Relaxed structures: Fm-3m Au(111) on R-3 Y6WO12(10-11)

12 cells of Au(111) on 2 of Y6WO12(10-11), with [01-1] along [10-1-2]; the film is strained by −3.3% and −4.1% in the plane and +4.9% along its normal. The learned potential PET-MAD placed the film on the substrate, for up to three pairs of terminations. DFT then relaxed up to 6 Å on each side of the interface, with the rest of the substrate held and the rest of the film rigid, and the same atoms of each slab alone.

The interface (Au60O72W6Y36), relaxed in r2SCAN+rVV10:
174
Lattice="5.4516 6.3453 0 -7.3853 6.3453 0 0 0 43.2" pbc="T T F"
O -3.039 7.253 6.539
O 3.379 7.253 6.539
O 0.567 2.704 6.655
O -0.4 9.049 6.655
Y -4.775 8.245 6.925
Y 1.644 8.245 6.925
O -3.413 4.144 7.403
O 3.005 4.144 7.403
Y 0.797 4.567 7.572
Y -0.17 10.912 7.572
O -6.019 6.656 7.85
O 0.4 6.656 7.85
Y -0.657 1.414 7.996
Y -1.624 7.759 7.996
O -0.98 3.817 8.766
O -1.947 10.162 8.766
O -4.101 8.564 9.087
O 2.318 8.564 9.087
W -2.797 4.142 9.192
W -3.764 10.488 9.192
O -2.63 6.002 9.368
O 3.789 6.002 9.368
O -4.756 4.468 9.639
O 1.663 4.468 9.639
Y -5.184 6.79 10.072
Y 1.234 6.79 10.072
O 0.281 1.538 10.164
O -0.686 7.883 10.164
O -2.321 3.985 11.05
O -3.288 10.331 11.05
Y 0.053 3.515 11.102
Y -0.914 9.86 11.102
Y -1.908 6.523 11.58
Y 4.51 6.523 11.58
O -6.323 5.676 11.701
O 0.095 5.676 11.701
O -4.012 7.173 11.847
O 2.406 7.173 11.847
O -0.822 2.142 12.698
O -1.789 8.487 12.698
O 1.489 3.639 12.844
O 0.522 9.984 12.844
Y -2.926 2.792 12.965
Y -3.892 9.137 12.965
Y -4.873 5.776 13.436
Y 1.546 5.776 13.436
O -2.496 5.354 13.548
O 3.923 5.354 13.548
O -5.144 7.761 14.291
O 1.274 7.761 14.291
Y 0.318 2.59 14.5
Y -0.649 8.935 14.5
O -0.076 4.934 14.935
O -1.043 11.28 14.935
O -2.151 3.307 15.195
O -3.118 9.653 15.195
W -1.934 5.22 15.395
W 4.485 5.22 15.395
O -0.749 0.787 15.594
O -1.716 7.132 15.594
O -3.792 5.506 15.854
O 2.627 5.506 15.854
Y -4.185 7.85 16.289
Y 2.234 7.85 16.289
O 1.277 2.679 16.498
O 0.31 9.024 16.498
O -1.371 5.086 17.241
O -2.338 11.431 17.241
Y -5.413 4.664 17.354
Y 1.006 4.664 17.354
Y 0.025 1.303 17.825
Y -0.942 7.648 17.825
O -5.356 6.801 17.946
O 1.062 6.801 17.946
O -2.078 1.953 18.091
O -3.045 8.298 18.091
O 0.145 3.267 18.943
O -0.822 9.612 18.943
O -3.962 4.755 19.087
O 2.455 4.757 19.092
Y -1.961 3.905 19.21
Y -2.931 10.247 19.217
Y -3.919 6.903 19.686
Y 2.504 6.904 19.691
O -1.532 6.484 19.758
O 4.886 6.466 19.76
O -4.167 8.884 20.597
O 2.266 8.892 20.606
Y 1.286 3.684 20.737
Y 0.324 10.024 20.729
O -5.513 5.986 21.194
O 0.912 5.995 21.198
O -1.193 4.44 21.387
O -2.169 10.771 21.417
W -1.033 6.315 21.614
W 5.378 6.304 21.622
O 0.165 1.899 21.74
O -0.807 8.253 21.731
O -2.856 6.545 22.07
O 3.557 6.552 22.064
Y -2.225 2.701 22.659
Y -3.208 9.008 22.657
O -4.276 3.751 22.861
O 2.165 3.766 22.866
Y -4.624 5.812 23.381
Y 1.803 5.822 23.392
O -6.829 6.313 23.41
O -0.395 6.339 23.403
Y 0.934 2.219 23.916
Y -0.023 8.553 23.917
O -4.399 7.793 24.029
O -0.83 3.39 24.146
O 2.074 7.818 24.055
O -1.89 9.501 24.275
Au -0.885 4.031 26.302
Au -3.626 4.588 26.383
Au -2.682 9.359 26.406
Au 3.718 5.628 26.506
Au -1.779 6.679 26.548
Au -4.521 7.238 26.497
Au 2.771 8.245 26.466
Au -0.879 11.468 26.482
Au 1.902 3.54 26.589
Au 0.957 6.131 26.552
Au 0.082 1.376 26.708
Au 0.06 8.807 26.826
Au -2.199 3.36 28.896
Au -0.408 5.443 29.002
Au -3.144 6.006 29.037
Au -4.051 8.67 28.955
Au -2.245 10.764 28.995
Au 0.555 2.845 29.105
Au 2.377 4.95 29.088
Au -5.881 6.55 29.062
Au 4.172 7.059 29.093
Au 1.439 7.582 29.092
Au -1.339 8.106 29.123
Au 0.514 10.263 29.135
Au -0.677 2.052 31.534
Au 1.141 4.168 31.534
Au -1.614 4.696 31.534
Au -4.369 5.225 31.534
Au 2.958 6.283 31.534
Au 0.203 6.811 31.534
Au -2.552 7.34 31.534
Au -5.307 7.869 31.534
Au 2.02 8.926 31.534
Au -0.735 9.455 31.534
Au -3.49 9.984 31.534
Au -1.673 12.099 31.534
Au 0.554 0.99 34.036
Au 2.371 3.106 34.036
Au -0.384 3.634 34.036
Au -3.139 4.163 34.036
Au 4.188 5.221 34.036
Au 1.433 5.749 34.036
Au -1.322 6.278 34.036
Au -4.077 6.807 34.036
Au 3.251 7.864 34.036
Au 0.496 8.393 34.036
Au -2.259 8.922 34.036
Au -0.442 11.037 34.036
Au 0.847 2.579 36.602
Au -1.908 3.108 36.602
Au 2.665 4.694 36.602
Au -0.09 5.223 36.602
Au -2.845 5.752 36.602
Au -5.6 6.281 36.602
Au 4.482 6.809 36.602
Au 1.727 7.338 36.602
Au -1.028 7.867 36.602
Au -3.783 8.396 36.602
Au 0.789 9.982 36.602
Au -1.966 10.511 36.602

The strained slab of Fm-3m Au(111) alone (Au60), relaxed in r2SCAN+rVV10:
60
Lattice="5.4516 6.3453 0 -7.3853 6.3453 0 0 0 24" pbc="T T F"
Au 0.116 1.325 7.049
Au 1.933 3.44 7.046
Au -0.822 3.969 7.048
Au -3.577 4.498 7.049
Au 3.75 5.555 7.046
Au 0.995 6.084 7.045
Au -1.76 6.613 7.047
Au -4.515 7.142 7.047
Au 2.812 8.199 7.048
Au 0.057 8.728 7.048
Au -2.698 9.257 7.046
Au -0.88 11.372 7.049
Au 0.428 2.893 9.562
Au -2.328 3.421 9.563
Au 2.244 5.008 9.562
Au -0.51 5.537 9.562
Au -3.265 6.066 9.562
Au -6.02 6.594 9.563
Au 4.062 7.123 9.562
Au 1.307 7.651 9.562
Au -1.448 8.181 9.562
Au -4.203 8.71 9.562
Au 0.369 10.295 9.563
Au -2.386 10.824 9.561
Au -1.039 2.314 12.01
Au 0.778 4.429 12.01
Au -1.977 4.958 12.01
Au -4.732 5.487 12.01
Au 2.595 6.544 12.01
Au -0.16 7.073 12.01
Au -2.915 7.602 12.01
Au -5.67 8.131 12.01
Au 1.657 9.188 12.01
Au -1.098 9.717 12.01
Au -3.852 10.246 12.01
Au -2.035 12.361 12.01
Au 0.191 1.252 14.512
Au 2.008 3.367 14.512
Au -0.747 3.896 14.512
Au -3.502 4.425 14.512
Au 3.826 5.482 14.512
Au 1.071 6.011 14.512
Au -1.684 6.54 14.512
Au -4.439 7.069 14.512
Au 2.888 8.126 14.512
Au 0.133 8.655 14.512
Au -2.622 9.184 14.512
Au -0.805 11.299 14.512
Au 0.485 2.841 17.078
Au -2.27 3.37 17.078
Au 2.302 4.956 17.078
Au -0.453 5.485 17.078
Au -3.208 6.014 17.078
Au -5.963 6.543 17.078
Au 4.119 7.071 17.078
Au 1.364 7.6 17.078
Au -1.391 8.129 17.078
Au -4.146 8.658 17.078
Au 0.426 10.244 17.078
Au -2.329 10.773 17.078

The interface (Au60O72W6Y36), relaxed in r2SCAN+rVV10:
174
Lattice="5.4516 6.3453 0 -7.3853 6.3453 0 0 0 44.8" pbc="T T F"
O -0.957 5.698 7.122
O -1.924 12.043 7.122
O -2.548 2.606 7.399
O -3.515 8.952 7.399
Y -2.742 6.558 7.5
Y 3.676 6.558 7.5
O -3.786 4.826 8.522
O 2.632 4.826 8.522
O -5.138 7.383 8.533
O 1.28 7.383 8.533
W -4.839 9.185 8.595
W 1.58 9.185 8.595
O 0.691 3.163 8.732
O -0.276 9.508 8.732
Y -6.251 5.489 8.943
Y 0.167 5.489 8.943
O -1.844 6.786 9.384
O 4.575 6.786 9.384
O -3.115 2.874 10.268
O -4.082 9.22 10.268
Y -0.77 2.377 10.37
Y -1.736 8.722 10.37
O -0.876 4.525 10.822
Y -2.921 5.376 10.77
Y 3.497 5.376 10.77
O -1.843 10.87 10.822
O -5.021 6.01 11.037
O 1.397 6.01 11.037
O -2.716 7.333 11.913
O 3.702 7.333 11.913
O 0.583 2.51 12.066
O -0.384 8.855 12.066
Y -4.832 7.923 12.18
Y 1.586 7.923 12.18
Y 0.579 4.65 12.643
Y -0.388 10.995 12.643
O -3.463 4.229 12.755
O 2.956 4.229 12.755
O -6.111 6.636 13.499
O 0.308 6.636 13.499
Y -0.649 1.464 13.708
Y -1.616 7.81 13.708
O -1.043 3.809 14.143
O -2.009 10.154 14.143
O -4.085 8.527 14.403
O 2.334 8.527 14.403
W -2.9 4.095 14.602
W 3.518 4.095 14.602
O -2.683 6.007 14.802
O 3.736 6.007 14.802
O -4.758 4.38 15.062
O 1.66 4.38 15.062
Y -5.152 6.725 15.496
Y 1.267 6.725 15.496
O 0.31 1.553 15.706
O -0.657 7.899 15.706
O -2.338 3.96 16.449
O -3.305 10.306 16.449
Y 0.039 3.539 16.561
Y -0.928 9.884 16.561
Y -1.908 6.523 17.032
Y 4.51 6.523 17.032
O -6.323 5.676 17.153
O 0.095 5.676 17.153
O -4.012 7.173 17.299
O 2.406 7.173 17.299
O -0.822 2.142 18.15
O -1.789 8.487 18.15
O 1.489 3.639 18.296
O 0.522 9.984 18.296
Y -2.926 2.792 18.417
Y -3.892 9.137 18.417
Y -4.873 5.776 18.888
Y 1.546 5.776 18.888
O -2.496 5.354 19
O 3.923 5.354 19
O -5.144 7.761 19.744
O 1.274 7.761 19.744
Y 0.309 2.585 19.961
Y -0.655 8.932 19.96
O -0.094 4.932 20.334
O -1.063 11.28 20.33
O -2.162 3.305 20.652
O -3.128 9.649 20.659
W -1.926 5.23 20.834
W 4.49 5.232 20.829
O -0.782 0.786 21.097
O -1.736 7.131 21.099
O -3.785 5.51 21.301
O 2.635 5.495 21.305
Y -4.189 7.853 21.74
Y 2.237 7.853 21.734
O 0.31 8.986 21.948
O 1.264 2.624 21.956
O -1.313 5.038 22.667
O -2.27 11.401 22.665
Y 1.054 4.583 22.858
Y 0.102 10.94 22.856
Y 0.026 1.325 23.404
O -5.37 6.765 23.404
O 1.05 6.759 23.372
Y -0.933 7.683 23.38
O -2.158 2.001 23.66
O -3.12 8.342 23.657
O 0.178 3.237 24.427
O 2.557 4.727 24.432
O -3.82 4.755 24.397
O -0.777 9.596 24.429
Y -1.795 4.067 24.606
Y -2.774 10.424 24.57
Y -3.874 6.766 24.975
Y 2.521 6.771 24.966
O 4.707 6.313 25.199
O -1.648 6.36 25.183
Au 0.686 9.195 27.172
Au -1.138 7.053 27.251
Au 0.771 1.849 27.424
Au 2.58 3.958 27.369
Au 4.455 6.058 27.445
Au -2.031 2.344 27.512
Au -5.666 5.495 27.52
Au -0.177 4.43 27.556
Au -2.018 9.714 27.574
Au -2.972 4.948 27.656
Au 1.587 6.576 27.722
Au -3.907 7.688 27.741
Au 3.934 4.598 29.946
Au 0.198 7.766 29.915
Au 0.302 0.353 29.981
Au -0.643 2.985 30.036
Au -1.569 5.646 30.03
Au -0.693 10.401 30.047
Au 2.106 2.482 30.064
Au -3.411 3.487 30.073
Au 1.171 5.101 30.092
Au -4.33 6.151 30.094
Au 3.01 7.22 30.084
Au -2.505 8.29 30.102
Au -1.17 1.605 32.516
Au 0.648 3.721 32.516
Au -2.107 4.249 32.516
Au -4.862 4.778 32.516
Au 2.465 5.836 32.516
Au -0.29 6.364 32.516
Au -3.045 6.893 32.516
Au -5.8 7.422 32.516
Au 1.527 8.479 32.516
Au -1.228 9.008 32.516
Au -3.983 9.537 32.516
Au -2.166 11.652 32.516
Au 0.35 2.133 35.019
Au -2.405 2.662 35.019
Au 2.167 4.248 35.019
Au -0.588 4.777 35.019
Au -3.343 5.306 35.019
Au -6.097 5.835 35.019
Au 3.985 6.363 35.019
Au 1.23 6.892 35.019
Au -1.525 7.421 35.019
Au -4.28 7.95 35.019
Au 0.292 9.536 35.019
Au -2.463 10.065 35.019
Au 0.059 0.548 37.585
Au 1.877 2.663 37.585
Au -0.878 3.191 37.585
Au -3.633 3.72 37.585
Au 3.694 4.778 37.585
Au 0.939 5.307 37.585
Au -1.816 5.835 37.585
Au -4.571 6.364 37.585
Au 2.756 7.422 37.585
Au 0.001 7.95 37.585
Au -2.754 8.479 37.585
Au -0.936 10.594 37.585

The interface (Au60O72W6Y36), relaxed in r2SCAN+rVV10:
174
Lattice="5.4516 6.3453 0 -7.3853 6.3453 0 0 0 44.8" pbc="T T F"
O -3.104 2.957 7.249
O -4.07 9.302 7.249
Y -1.005 2.535 7.374
Y -1.972 8.88 7.374
O -0.96 4.581 7.826
O -1.926 10.927 7.826
Y -3.055 5.119 7.874
Y 3.364 5.119 7.874
O -4.982 6.046 7.96
O 1.437 6.046 7.96
O -2.642 7.29 8.702
O 3.776 7.29 8.702
O 0.517 2.553 8.949
O -0.449 8.898 8.949
Y -4.852 7.969 8.955
Y 1.567 7.969 8.955
Y 0.474 4.734 9.481
Y -0.493 11.079 9.481
O -3.574 4.269 9.769
O 2.845 4.269 9.769
O -6.118 6.669 10.438
O 0.3 6.669 10.438
Y -0.646 1.453 10.642
Y -1.613 7.798 10.642
O -1.067 3.812 11.068
O -2.034 10.157 11.068
O -4.063 8.526 11.309
O 2.356 8.526 11.309
W -2.922 4.072 11.58
W 3.497 4.072 11.58
O -2.678 6.007 11.747
O 3.741 6.007 11.747
O -4.735 4.374 12.102
O 1.683 4.374 12.102
Y -5.152 6.725 12.442
Y 1.267 6.725 12.442
O 0.31 1.553 12.651
O -0.657 7.899 12.651
O -2.338 3.96 13.395
O -3.305 10.306 13.395
Y 0.039 3.539 13.507
Y -0.928 9.884 13.507
Y -1.908 6.523 13.978
Y 4.51 6.523 13.978
O -6.323 5.676 14.099
O 0.095 5.676 14.099
O -4.012 7.173 14.244
O 2.406 7.173 14.244
O -0.822 2.142 15.096
O -1.789 8.487 15.096
O 1.489 3.639 15.241
O 0.522 9.984 15.241
Y -2.926 2.792 15.362
Y -3.892 9.137 15.362
Y -4.873 5.776 15.833
Y 1.546 5.776 15.833
O -2.496 5.354 15.945
O 3.923 5.354 15.945
O -5.144 7.761 16.689
O 1.274 7.761 16.689
Y 0.318 2.59 16.898
Y -0.649 8.935 16.898
O -0.076 4.934 17.333
O -1.043 11.28 17.333
O -2.151 3.307 17.593
O -3.118 9.653 17.593
W -1.934 5.22 17.792
W 4.485 5.22 17.792
O -0.749 0.787 17.992
O -1.716 7.132 17.992
O -3.792 5.506 18.252
O 2.627 5.506 18.252
Y -4.185 7.85 18.686
Y 2.234 7.85 18.686
O 1.277 2.679 18.896
O 0.31 9.024 18.896
O -1.371 5.086 19.639
O -2.338 11.431 19.639
Y -5.413 4.664 19.751
Y 1.006 4.664 19.751
Y 0.021 1.368 20.182
Y -0.944 7.716 20.183
O -5.391 6.804 20.317
O 1.029 6.805 20.316
O -2.102 1.954 20.492
O -3.066 8.297 20.488
O 0.163 3.27 21.396
O -0.799 9.618 21.403
O -3.976 4.773 21.53
O 2.44 4.772 21.523
Y -1.973 3.889 21.591
Y -2.937 10.235 21.586
O -1.594 6.407 21.99
O 4.808 6.393 21.986
Y -4.021 6.901 22.086
Y 2.396 6.901 22.086
O -4.14 8.913 22.953
O 2.281 8.902 22.972
Y 1.3 3.77 23.364
Y 0.348 10.123 23.385
O -5.664 6.08 23.48
O 0.765 6.083 23.483
W -1.085 6.403 23.723
W 5.321 6.395 23.719
O -1.17 4.459 23.869
O -2.15 10.793 23.884
O 0.153 1.844 24.053
O -0.785 8.186 24.097
O 3.586 6.643 24.329
O -2.839 6.668 24.295
Y -3.117 8.95 24.849
Y -2.117 2.622 24.857
O -3.918 3.721 25.236
O 2.399 3.564 25.254
Au -1.767 6.432 27.249
Au 0.079 1.13 27.274
Au 1.883 3.274 27.348
Au -3.64 4.344 27.317
Au 3.739 5.366 27.44
Au 0.948 5.912 27.405
Au -4.55 6.984 27.402
Au 0.038 8.528 27.427
Au -0.927 11.214 27.371
Au -0.865 3.798 27.466
Au 2.794 7.972 27.622
Au -2.67 9.057 27.699
Au 0.595 2.577 29.84
Au -3.129 5.714 29.808
Au 2.394 4.679 29.905
Au -5.872 6.269 29.937
Au 0.514 9.968 29.897
Au -2.182 3.11 30.004
Au -0.365 5.207 29.969
Au 4.222 6.811 29.981
Au 1.436 7.316 30.001
Au -1.308 7.831 29.99
Au -4.075 8.367 30.014
Au -2.229 10.523 30.022
Au -0.625 1.759 32.43
Au 1.192 3.874 32.43
Au -1.563 4.403 32.43
Au -4.318 4.932 32.43
Au 3.009 5.99 32.43
Au 0.254 6.518 32.43
Au -2.501 7.047 32.43
Au -5.256 7.576 32.43
Au 2.071 8.633 32.43
Au -0.683 9.162 32.43
Au -3.438 9.691 32.43
Au -1.621 11.806 32.43
Au -0.333 3.341 34.932
Au -3.088 3.87 34.932
Au 1.485 5.456 34.932
Au -1.27 5.985 34.932
Au -4.025 6.514 34.932
Au -6.78 7.043 34.932
Au 3.302 7.571 34.932
Au 0.547 8.1 34.932
Au -2.208 8.629 34.932
Au -4.963 9.158 34.932
Au -0.391 10.744 34.932
Au -3.146 11.273 34.932
Au 0.899 2.286 37.498
Au -1.856 2.815 37.498
Au 2.716 4.401 37.498
Au -0.039 4.93 37.498
Au -2.794 5.459 37.498
Au -5.549 5.988 37.498
Au 4.533 6.516 37.498
Au 1.778 7.045 37.498
Au -0.977 7.574 37.498
Au -3.732 8.103 37.498
Au 0.84 9.689 37.498
Au -1.914 10.218 37.498
